Relaxed crystal structures

RbCu2VSeS3 (Ama2), relaxed in r2SCAN:
{"group": "Ama2", "cell": {"a": 7.551, "b": 18.533, "c": 5.437}, "sites": [["Rb", "4b", 0.75, 0.1871, 0.25], ["V", "4b", 0.25, 0.1066, 0.0106], ["Cu", "4a", 0, 0, -0.0212], ["Cu", "4b", 0.25, 0.1074, 0.5156], ["Se", "4b", 0.25, 0.0022, 0.2546], ["S", "4b", 0.25, 0.2003, 0.2457], ["S", "8c", 0.0142, 0.1068, 0.7772]]}

BaCu2ThS4 (C2/m), relaxed in r2SCAN:
{"group": "C2/m", "cell": {"a": 14.312, "b": 4.006, "c": 9.168, "beta": 133.64}, "sites": [["Ba", "2c", 0, 0, 0.5], ["Th", "2a", 0, 0, 0], ["Cu", "4i", 0.3168, 0, 0.006], ["S", "4i", 0.5394, 0, 0.2511], ["S", "4i", 0.2582, 0, 0.1919]]}

RaCu2ThS4 (C2/m), relaxed in r2SCAN:
{"group": "C2/m", "cell": {"a": 14.36, "b": 4.039, "c": 9.264, "beta": 133.15}, "sites": [["Ra", "2c", 0, 0, 0.5], ["Th", "2a", 0, 0, 0], ["Cu", "4i", 0.3185, 0, 0.0081], ["S", "4i", 0.5388, 0, 0.2463], ["S", "4i", 0.2548, 0, 0.1849]]}

RaCu2ThS4 (P21), relaxed in r2SCAN:
{"group": "P2_1", "cell": {"a": 6.798, "b": 7.457, "c": 7.448, "beta": 97.93}, "sites": [["Ra", "2a", 0.3006, 0.051, 0.9614], ["Th", "2a", 0.6945, 0.9507, 0.5686], ["Cu", "2a", 0.1219, 0.5854, 0.8038], ["Cu", "2a", 0.8011, 0.3609, 0.5315], ["S", "2a", 0.1488, 0.4389, 0.0635], ["S", "2a", 0.945, 0.6298, 0.5204], ["S", "2a", 0.5629, 0.275, 0.7106], ["S", "2a", 0.4097, 0.7228, 0.7142]]}

RaCu2ThS4 (Cm), relaxed in r2SCAN:
{"group": "Cm", "cell": {"a": 14.46, "b": 4.101, "c": 9.081, "beta": 130.45}, "sites": [["Ra", "2a", 0.401, 0, 0.478], ["Th", "2a", -0.0074, 0, 0.017], ["Cu", "2a", 0.6756, 0, 0.0113], ["Cu", "2a", 0.2984, 0, 0.9857], ["S", "2a", 0.6622, 0, 0.2536], ["S", "2a", 0.3373, 0, 0.7771], ["S", "2a", 0.8849, 0, 0.1808], ["S", "2a", 0.0893, 0, 0.829]]}
